Relaxed structures from a DFT study of these cases:
- interstitial O in IrAl (Pm-3m)
- a neutral Al vacancy in IrAl (Pm-3m)
- O trapped at a vacancy of Al in IrAl (Pm-3m)
- a neutral Ir vacancy in IrAl (Pm-3m)
- O trapped at a vacancy of Ir in IrAl (Pm-3m)
- O migration by the interstitial mechanism in IrAl (Pm-3m)

They can include metastable forms, forms that only their symmetry keeps from distorting, and reference structures, such as a clean host or a free molecule. Many lattices were held, and may come from another functional. Learned potentials proposed many of the starting structures, and made any amorphous part.

A supercell (54 Al, 54 Ir and 1 O atoms), relaxed in r2SCAN:
109
Lattice="8.9813 0 8.9813 0 8.9813 8.9813 -8.9813 0 8.9813" pbc="T T T"
Ir -2.994 0.007 3
Al -1.496 1.496 4.492
Al 1.514 1.496 4.472
Ir 0.002 0.006 5.982
Ir 2.992 0.009 5.974
Ir -2.988 2.996 5.989
Ir 0.002 2.988 5.981
Ir 0 5.975 5.983
Al -4.477 1.498 7.498
Al -1.497 1.497 7.493
Al 1.497 1.497 7.481
Al 4.481 1.496 7.48
Al -1.495 4.484 7.488
Al 1.5 4.467 7.485
Ir 0.001 0.01 8.982
Ir 2.983 0.033 8.982
Ir 5.959 0.012 8.981
O -6.654 1.496 8.982
Ir -2.979 2.998 8.982
Ir 0.002 2.982 8.982
Ir 2.983 2.961 8.982
Ir 5.959 2.982 8.981
Ir -0.004 5.95 8.982
Ir 3.016 5.859 8.982
Ir -0.059 8.916 8.982
Al -7.561 1.495 10.536
Al -4.479 1.497 10.464
Al -1.497 1.497 10.471
Al 1.497 1.497 10.483
Al 4.481 1.496 10.483
Al 7.482 1.496 10.457
Al -1.495 4.485 10.476
Al 1.5 4.467 10.479
Al 4.49 4.46 10.485
Al -4.446 4.562 10.502
Al 1.479 7.429 10.485
Al -1.503 7.481 10.482
Ir -5.98 3.009 11.938
Ir 0.002 0.005 11.983
Ir 2.992 0.009 11.99
Ir -2.988 2.996 11.975
Ir 0.002 2.988 11.983
Ir 2.993 2.984 11.99
Ir 5.988 2.986 11.982
Ir 8.975 3.002 11.976
Ir -2.985 6.002 11.984
Ir 0 5.976 11.98
Ir 2.997 5.964 11.985
Ir 5.997 5.973 11.984
Ir -0.007 8.972 11.977
Al -4.504 1.496 13.45
Al -1.497 1.497 13.472
Al 1.514 1.497 13.492
Al 4.477 1.497 13.495
Al -7.478 4.486 13.462
Al -4.493 4.484 13.464
Al -1.495 4.486 13.468
Al 1.504 4.486 13.483
Al 4.488 4.484 13.481
Al 7.486 4.486 13.477
Al -4.493 7.491 13.48
Al -1.495 7.489 13.477
Al 1.503 7.489 13.462
Al 4.488 7.491 13.464
Ir -2.994 0.007 14.963
Ir -5.989 2.984 14.955
Ir -2.994 2.986 14.963
Ir -0.007 3.003 14.969
Ir 3.001 3.009 15.007
Ir -5.985 5.963 14.96
Ir -2.985 5.973 14.961
Ir -0.001 5.999 14.965
Ir 2.997 6.011 14.96
Ir 5.997 6.002 14.961
Ir -5.98 8.966 15.006
Ir -2.988 8.979 14.97
Al 1.423 1.496 16.408
Al 4.536 4.562 16.443
Al -4.446 7.413 16.442
Al -1.499 1.496 16.487
Al -4.492 4.46 16.46
Al -1.504 4.494 16.462
Al 1.479 4.546 16.46
Al -7.502 7.428 16.459
Al -1.496 7.49 16.469
Al 1.5 7.508 16.466
Al 4.49 7.515 16.46
Al 7.478 7.481 16.463
Ir -0.06 3.058 17.963
Ir 3.069 3.373 17.963
Ir -2.977 5.958 17.963
Ir -0.004 6.024 17.963
Ir 6.004 6.017 17.963
Ir 3.015 6.116 17.963
Ir -5.912 8.601 17.963
Ir -2.98 8.976 17.963
Al -1.503 4.494 19.463
Al 1.479 4.546 19.466
Al -4.446 7.413 19.484
Al -1.496 7.49 19.458
Al 1.5 7.507 19.46
Al 4.49 7.515 19.466
Ir -5.98 8.966 20.919
Ir -0.001 5.999 20.962
Ir 2.997 6.011 20.966
Ir -2.988 8.978 20.956
Al -1.496 7.488 22.45
Al 1.504 7.488 22.465
Ir -0.007 8.972 23.949

A supercell (53 Al, 54 Ir and 1 O atoms), relaxed in r2SCAN:
108
Lattice="8.9813 0 8.9813 0 8.9813 8.9813 -8.9813 0 8.9813" pbc="T T T"
Ir 1.769 1.77 4.254
Al -1.478 1.488 4.497
Ir -2.999 0.001 5.979
Ir 0.005 0.005 5.992
Ir -0.018 2.997 6.006
Ir 3.029 3.029 6.14
Al -4.475 1.477 7.455
Al -1.497 1.502 7.486
Al 1.492 1.492 7.466
Al 4.496 1.488 7.494
Al -1.5 4.485 7.489
Al 1.487 4.496 7.494
Ir -8.971 0.011 8.986
Ir -5.99 0.032 8.982
Ir -2.998 0.009 8.988
Ir 0.004 0.004 8.995
Ir -3.027 2.994 8.992
Ir -0.007 2.993 8.993
Ir 2.999 3 9.02
Ir -3.004 5.977 8.995
Ir -0.004 5.985 8.988
Al -1.511 1.507 10.487
Al 1.502 1.503 10.48
Al 4.482 1.499 10.484
Al 7.483 1.495 10.472
Al -1.513 4.475 10.486
Al 1.499 4.483 10.484
Al 4.486 4.486 10.482
Al -1.496 7.486 10.485
Al 1.495 7.484 10.472
Al -4.567 1.566 10.577
Al -4.6 4.381 10.614
Al -7.381 1.601 10.668
O -5.999 2.983 10.792
Ir -2.995 0.002 11.981
Ir 2.988 0.019 11.973
Ir -2.969 2.991 12.006
Ir 0.019 2.989 11.973
Ir 2.989 2.989 11.968
Ir 5.949 2.999 11.965
Ir 8.843 3.011 11.961
Ir 2.998 5.949 11.965
Ir -5.991 6.013 12.006
Ir -2.997 5.984 11.98
Ir -0.005 5.978 11.973
Ir 3.011 8.844 11.961
Ir -0.01 8.972 11.973
Al -4.628 1.585 13.403
Al -7.397 4.354 13.403
Al -4.549 4.433 13.44
Al -1.506 1.496 13.47
Al 1.499 1.5 13.458
Al 4.486 1.503 13.456
Al -1.5 4.486 13.471
Al 1.502 4.486 13.456
Al 4.482 4.483 13.459
Al 7.479 4.495 13.478
Al -4.496 7.482 13.471
Al -1.49 7.491 13.466
Al 1.487 7.503 13.479
Al 4.495 7.479 13.478
Ir 2.989 2.989 14.9
Ir -2.995 0.008 14.964
Ir -0.001 0 14.959
Ir -2.987 2.992 14.976
Ir -0.006 2.99 14.959
Ir 5.981 2.994 14.964
Ir -8.974 5.987 14.964
Ir -5.99 5.995 14.976
Ir -2.993 5.989 14.967
Ir 0.001 5.983 14.96
Ir 2.994 5.982 14.964
Ir 5.989 5.989 14.967
Ir 2.997 8.964 14.987
Al 1.475 1.476 16.439
Al 1.477 4.507 16.436
Al 4.506 4.506 16.441
Al -1.494 1.497 16.47
Al -4.473 4.509 16.482
Al -1.489 4.485 16.468
Al -7.485 7.487 16.47
Al -4.497 7.493 16.468
Al -1.478 7.504 16.456
Al 1.502 7.485 16.467
Al 4.485 7.482 16.47
Al 7.485 7.486 16.471
Ir 2.99 2.99 17.686
Ir -2.99 2.993 17.963
Ir 0.031 2.992 17.963
Ir -5.989 5.992 17.963
Ir -2.988 5.994 17.963
Ir 0.009 5.984 17.969
Ir 2.994 5.955 17.974
Ir 2.992 8.975 17.974
Ir 5.985 8.978 17.969
Al -1.499 4.496 19.447
Al -4.486 7.482 19.447
Al -1.492 7.489 19.466
Al 1.507 7.471 19.468
Al 4.474 7.468 19.467
Al 1.566 4.415 19.558
Ir -2.991 5.991 20.955
Ir 0.001 5.987 20.962
Ir -0.002 8.979 20.956
Ir 5.978 8.977 20.955
Al -1.496 7.485 22.45
Al 1.495 7.476 22.451
Ir 2.99 8.976 23.94

A supercell (54 Al, 53 Ir and 1 O atoms), relaxed in r2SCAN:
108
Lattice="8.9813 0 8.9813 0 8.9813 8.9813 -8.9813 0 8.9813" pbc="T T T"
Ir -2.995 0 2.997
Ir -0.023 0 3.041
Al -1.493 1.5 4.49
Al 1.496 1.488 4.481
Ir -5.996 0 6.015
Ir -2.984 0 5.983
Ir 0.008 0 6.012
Ir 2.997 0 5.985
Ir -2.988 2.996 5.986
Ir 0.005 2.994 5.987
Ir 2.991 2.994 5.989
Al -4.465 1.516 7.466
Al -1.481 1.494 7.489
Al 1.498 1.493 7.489
Al 4.497 1.495 7.486
Al -1.493 4.492 7.483
Al 1.495 4.501 7.494
O -7.817 0 8.981
Ir -5.717 0.001 8.982
Ir -2.927 0 8.982
Ir 0.015 0 8.981
Ir 2.984 0 8.982
Ir 5.964 0.001 8.981
Ir -5.997 2.967 8.981
Ir -2.986 3 8.982
Ir 0.008 2.97 8.982
Ir 2.998 2.996 8.982
Ir 5.986 2.995 8.981
Ir -0.023 5.942 8.982
Ir -2.995 5.987 8.982
Al -7.606 1.405 10.386
Al 7.548 1.424 10.405
Al -1.433 7.559 10.405
Al 1.375 7.578 10.386
Al -4.465 1.516 10.497
Al -1.481 1.493 10.474
Al 1.498 1.493 10.474
Al 4.497 1.495 10.477
Al -4.495 4.488 10.476
Al -1.493 4.492 10.48
Al 1.496 4.501 10.469
Al 4.486 4.494 10.476
Ir -5.996 0.001 11.948
Ir -2.984 0 11.98
Ir 0.008 0 11.951
Ir 2.997 0 11.978
Ir -5.999 2.985 11.966
Ir -2.988 2.996 11.977
Ir 0.005 2.994 11.976
Ir 2.991 2.994 11.974
Ir 5.992 2.988 11.97
Ir 8.979 2.994 11.975
Ir -2.989 5.994 11.97
Ir -0.002 5.988 11.975
Ir 2.982 5.997 11.966
Al -4.495 1.494 13.469
Al -1.493 1.5 13.473
Al 1.496 1.487 13.482
Al 4.487 1.494 13.475
Al -7.487 4.491 13.472
Al -4.497 4.491 13.472
Al -1.49 4.491 13.472
Al 1.494 4.491 13.472
Al 4.485 4.491 13.472
Al 7.492 4.491 13.472
Al -4.495 7.488 13.476
Al -1.493 7.483 13.472
Al 1.496 7.495 13.462
Al 4.486 7.488 13.469
Ir -0.023 0 14.922
Ir -2.995 0 14.966
Ir -2.989 2.988 14.975
Ir -0.002 2.994 14.969
Ir 2.982 2.985 14.978
Ir -5.999 5.997 14.978
Ir -2.988 5.986 14.967
Ir 0.005 5.988 14.969
Ir 2.991 5.989 14.97
Ir 5.992 5.994 14.975
Ir 8.979 5.988 14.969
Al -4.466 7.467 16.447
Al -1.434 1.424 16.539
Al -4.495 4.494 16.469
Al -1.493 4.49 16.465
Al 1.495 4.481 16.476
Al 4.487 4.488 16.469
Al -1.481 7.489 16.47
Al 1.498 7.489 16.47
Al 4.497 7.487 16.467
Al 7.548 7.559 16.539
Al 1.375 1.405 16.558
Al -7.606 7.578 16.558
Ir -0.023 3.04 17.963
Ir -5.998 6.016 17.963
Ir -2.986 5.982 17.963
Ir 0.008 6.013 17.963
Ir 2.998 5.986 17.963
Al 1.495 4.481 19.45
Al -1.493 4.49 19.461
Al -4.465 7.467 19.478
Al -1.481 7.489 19.456
Al 1.498 7.489 19.455
Al 4.497 7.487 19.458
Ir -2.988 5.986 20.958
Ir 0.005 5.988 20.957
Ir 2.991 5.989 20.956
Al -1.493 7.483 22.454
Al 1.496 7.495 22.463
